Relaxed structures from a DFT study of a vacancy of Si next to a vacancy of Si in SiC (P63mc)

They can include metastable forms and reference structures, such as a clean host or a free molecule. Learned potentials proposed many of the starting structures, and made any amorphous part.

A periodic cell (C80Si78, charge -2, net moment 6 μB), relaxed in HSE06:
158
Lattice="-6.1558 10.6622 0 7.6948 -2.6655 -10.0772 -12.3116 -5.3311 0" pbc="T T T"
Si -6.155 -5.327 -10.072
Si -3.071 -5.328 -10.074
Si -7.695 -2.664 -10.074
Si -4.615 -2.664 -10.071
Si -1.535 -2.669 -10.071
Si -6.149 0.003 -10.076
C -6.155 -5.321 -8.18
C -3.08 -5.327 -8.182
C -7.691 -2.664 -8.183
C -4.616 -2.662 -8.183
C -1.543 -2.665 -8.18
C 1.536 -2.647 -8.19
C 4.62 -2.649 -8.189
C -9.23 0 -8.189
C -6.15 -0.001 -8.185
C -3.08 0.003 -8.185
C -0.004 0.009 -8.188
C 3.075 0.007 -8.192
C -10.771 2.665 -8.187
C -7.694 2.665 -8.198
C -4.61 2.676 -8.216
C -1.544 2.678 -8.211
C 1.536 2.67 -8.194
C -6.162 5.33 -8.202
C 0.009 5.332 -8.194
C -3.077 5.348 -8.016
Si -4.617 -6.221 -7.559
Si 0.008 -3.557 -7.568
Si -7.692 -0.886 -7.554
Si -1.54 -0.885 -7.555
Si 1.534 -0.883 -7.557
Si 4.613 -0.885 -7.562
Si -9.231 1.777 -7.56
Si -6.145 1.786 -7.574
Si -3.078 1.793 -7.572
Si -0.01 1.787 -7.567
Si 3.074 1.779 -7.561
Si -7.688 4.444 -7.567
Si 1.537 4.447 -7.56
Si -4.615 4.454 -7.576
Si -1.54 4.455 -7.573
Si -3.08 7.12 -7.571
Si -0.008 7.107 -7.566
Si -6.147 -3.546 -7.533
Si -3.084 -3.549 -7.534
Si -4.613 -0.893 -7.536
C -7.704 -6.22 -5.672
C -9.238 -3.556 -5.674
C -10.767 -0.89 -5.661
C -7.691 -0.891 -5.664
C -1.54 -0.888 -5.664
C 1.533 -0.884 -5.66
C -12.313 1.775 -5.665
C -9.231 1.772 -5.664
C -6.151 1.78 -5.684
C -3.077 1.787 -5.68
C -0.003 1.779 -5.666
C -10.774 4.435 -5.669
C -7.69 4.433 -5.677
C -4.627 4.436 -5.661
C -1.526 4.438 -5.656
C -6.152 7.103 -5.677
C -3.081 7.124 -5.655
C -3.092 -3.551 -5.637
C -6.14 -3.549 -5.636
C -4.613 -0.9 -5.639
Si -6.166 -5.34 -5.053
Si -9.224 5.321 -5.054
Si -3.08 5.332 -5.06
Si -10.771 -2.667 -5.036
Si -7.684 -2.666 -5.03
Si -1.548 -2.667 -5.035
Si -9.227 -0.006 -5.034
Si -6.15 -0.006 -5.038
Si -3.078 -0.001 -5.039
Si -0.006 0.001 -5.035
Si 3.074 0 -5.037
Si -10.772 2.659 -5.042
Si -7.687 2.659 -5.041
Si -4.617 2.665 -5.039
Si -1.54 2.667 -5.035
Si -6.157 5.328 -5.041
Si 0.002 5.328 -5.038
Si -4.622 7.998 -5.036
Si -1.544 7.996 -5.041
Si -4.615 -2.648 -4.895
C -7.839 -2.76 -3.204
C -6.158 0.173 -3.208
C -3.067 0.186 -3.209
C -10.772 2.646 -3.152
C -7.694 2.649 -3.15
C -12.345 5.256 -3.185
C -9.203 5.262 -3.186
C -6.156 5.313 -3.15
C -3.08 5.328 -3.157
C -7.55 7.906 -3.207
C -9.239 -5.352 -3.149
C -4.619 -2.816 -3.051
C -10.784 -2.666 -3.145
C -12.31 -0.001 -3.146
C -9.236 -0.009 -3.146
C 0.004 0 -3.146
C -13.856 2.643 -3.15
C -4.614 2.677 -3.148
C -1.532 2.675 -3.144
C -4.612 7.992 -3.144
Si -10.775 6.068 -2.603
Si -7.682 -4.456 -2.525
Si -10.769 -4.446 -2.519
Si -12.312 -1.776 -2.516
Si -9.223 -1.782 -2.507
Si -13.857 0.877 -2.521
Si -10.77 0.878 -2.515
Si -7.698 0.868 -2.503
Si -4.614 0.877 -2.504
Si -1.528 0.886 -2.503
Si -15.39 3.54 -2.52
Si -12.321 3.518 -2.522
Si -9.225 3.524 -2.522
Si -6.158 3.544 -2.521
Si -3.077 3.554 -2.522
Si -7.709 6.21 -2.525
Si -4.623 6.214 -2.525
Si -6.167 8.886 -2.508
Si -4.616 -2.539 -1.165
C -10.773 6.211 -0.741
C -10.77 -4.442 -0.622
C -12.309 -1.773 -0.619
C -9.23 -1.777 -0.617
C -6.153 -1.754 -0.557
C -13.85 0.888 -0.623
C -10.772 0.889 -0.619
C -7.7 0.895 -0.614
C -4.616 0.904 -0.62
C -1.534 0.898 -0.613
C -15.388 3.55 -0.623
C -12.31 3.558 -0.627
C -9.238 3.562 -0.626
C -6.16 3.557 -0.624
C -3.077 3.559 -0.622
C -13.847 6.216 -0.636
C -7.7 6.22 -0.635
C -4.619 6.219 -0.624
C -9.237 8.907 -0.554
C -6.159 8.886 -0.618
Si -7.653 -2.66 -0.032
Si -6.144 -0.01 -0.017
Si -3.089 -0.011 -0.017
Si -0.002 -0.001 0
Si -10.773 2.671 0
Si -7.702 2.67 -0.001
Si -4.62 2.668 -0.003
Si -15.381 5.333 -0.009
Si -6.167 5.336 -0.008
Si -12.285 5.369 -0.036
Si -9.261 5.371 -0.034
Si -7.736 8.004 -0.028
Si -4.623 7.998 -0.003

A periodic cell (C80Si78, charge -3, net moment 5 μB), relaxed in HSE06:
158
Lattice="-6.1558 10.6622 0 7.6948 -2.6655 -10.0772 -12.3116 -5.3311 0" pbc="T T T"
Si -6.153 -5.329 -10.07
Si -3.078 -5.327 -10.07
Si -7.695 -2.663 -10.073
Si -4.615 -2.668 -10.061
Si -1.536 -2.665 -10.072
Si 4.618 -2.664 -10.076
Si 3.081 -0.001 -10.076
Si -7.692 2.668 -10.076
C -6.152 -5.331 -8.198
C -3.084 -5.332 -8.196
C -7.697 -2.658 -8.202
C -4.615 -2.673 -8.188
C -1.535 -2.658 -8.198
C 1.542 -2.653 -8.184
C 4.619 -2.662 -8.187
C -9.234 0 -8.19
C -6.159 -0.003 -8.202
C -3.071 -0.001 -8.201
C 0.006 0.005 -8.188
C 3.084 0.005 -8.188
C -10.772 2.666 -8.189
C -7.697 2.664 -8.188
C -4.619 2.661 -8.186
C -1.538 2.664 -8.189
C 1.538 2.667 -8.193
C -6.169 5.327 -8.181
C -3.071 5.325 -8.194
C 0.002 5.331 -8.189
Si -4.617 -6.208 -7.553
Si -0.003 -3.551 -7.551
Si -7.69 -0.895 -7.555
Si -4.615 -0.905 -7.56
Si -1.537 -0.894 -7.558
Si 1.546 -0.886 -7.553
Si -9.233 1.778 -7.555
Si -6.159 1.768 -7.552
Si -3.08 1.77 -7.556
Si 0.001 1.778 -7.556
Si -4.621 4.445 -7.564
Si -1.541 4.442 -7.561
Si 1.54 4.442 -7.557
Si -3.079 7.106 -7.565
Si 0.001 7.111 -7.558
Si -3.071 -3.551 -7.498
Si -6.157 -3.55 -7.501
Si 4.628 -0.879 -7.544
Si 3.087 1.783 -7.547
Si -7.707 4.448 -7.541
C -7.698 -6.244 -5.655
C -6.292 -3.617 -5.714
C -2.933 -3.618 -5.708
C -9.272 -3.547 -5.665
C -10.777 -0.888 -5.663
C -7.707 -0.894 -5.668
C -1.523 -0.889 -5.666
C 1.547 -0.885 -5.658
C -4.612 -0.708 -5.733
C -12.306 1.776 -5.663
C -9.238 1.772 -5.661
C -6.164 1.767 -5.665
C -3.069 1.783 -5.662
C -0.01 1.78 -5.662
C -10.774 4.445 -5.664
C -7.696 4.415 -5.651
C -4.617 4.434 -5.664
C -1.535 4.444 -5.662
C -6.116 7.115 -5.656
C -3.065 7.097 -5.666
Si -6.153 -5.279 -5.058
Si -1.558 -2.69 -5.057
Si -9.237 5.381 -5.054
Si -9.222 -5.321 -5.042
Si -7.658 -2.685 -5.047
Si -12.309 0.003 -5.041
Si -9.229 -0.007 -5.038
Si -6.163 -0.045 -5.016
Si -3.066 -0.017 -5.039
Si 0.003 -0.004 -5.043
Si -10.769 2.681 -5.044
Si -7.692 2.656 -5.035
Si -4.624 2.651 -5.041
Si -1.541 2.667 -5.04
Si 1.531 2.663 -5.036
Si -6.166 5.332 -5.05
Si -3.082 5.325 -5.045
Si -4.601 7.994 -5.045
Si -1.537 7.993 -5.043
C -7.846 -2.747 -3.205
C -12.314 0.002 -3.152
C -3.064 0.014 -3.153
C 0.006 0.003 -3.151
C -6.158 0.132 -3.185
C -13.85 2.658 -3.15
C -10.774 2.664 -3.151
C -12.322 5.316 -3.155
C -9.236 5.319 -3.151
C -6.161 5.33 -3.152
C -3.078 5.331 -3.153
C -7.673 8.004 -3.152
C -4.607 7.994 -3.151
C -9.234 -5.342 -3.148
C -10.792 -2.659 -3.146
C -9.24 0.001 -3.149
C -7.704 2.662 -3.144
C -4.611 2.67 -3.149
C -1.542 2.671 -3.149
C -4.502 -2.73 -3.02
Si -10.765 -4.439 -2.523
Si -7.681 -4.435 -2.517
Si -12.317 -1.774 -2.516
Si -9.226 -1.773 -2.514
Si -3.065 -1.754 -2.534
Si -13.851 0.888 -2.52
Si -10.771 0.889 -2.521
Si -7.689 0.869 -2.512
Si -4.622 0.869 -2.518
Si -1.535 0.892 -2.522
Si -6.16 3.548 -2.526
Si -15.387 3.552 -2.523
Si -12.313 3.556 -2.526
Si -9.232 3.558 -2.527
Si -3.082 3.555 -2.52
Si -10.795 6.2 -2.536
Si -7.71 6.227 -2.531
Si -4.623 6.218 -2.526
Si -6.149 8.883 -2.527
C -10.771 -4.442 -0.627
C -12.314 -1.775 -0.626
C -9.242 -1.774 -0.622
C -13.85 0.886 -0.629
C -10.774 0.888 -0.628
C -7.697 0.893 -0.622
C -4.611 0.893 -0.622
C -1.535 0.891 -0.627
C -12.312 3.55 -0.627
C -15.389 3.553 -0.627
C -9.231 3.553 -0.627
C -6.155 3.554 -0.626
C -3.077 3.557 -0.626
C -13.852 6.214 -0.62
C -10.776 6.202 -0.622
C -7.697 6.222 -0.627
C -4.619 6.22 -0.631
C -9.218 8.896 -0.622
C -6.149 8.887 -0.626
C -6.162 -1.773 -0.486
Si -12.308 -5.328 0
Si -7.689 -2.658 -0.016
Si -6.156 -0.011 -0.018
Si -13.851 2.663 -0.002
Si -10.769 2.664 -0.004
Si -7.694 2.662 -0.001
Si -12.313 5.33 0.001
Si -9.239 5.33 -0.005
Si -6.159 5.332 -0.004
Si -10.781 8 -0.042
Si -7.694 8.001 -0.006
Si -4.615 7.997 -0.001
